Relaxed crystal structures

Ba4PbO6 (R-3c), relaxed in r2SCAN:
{"group": "R-3c", "cell": {"a": 10.504, "c": 12.9}, "sites": [["Ba", "6a", 0, 0, 0.25], ["Ba", "18e", 0.3617, 0, 0.25], ["Pb", "6b", 0, 0, 0], ["O", "36f", 0.0254, 0.1846, 0.3996]]}
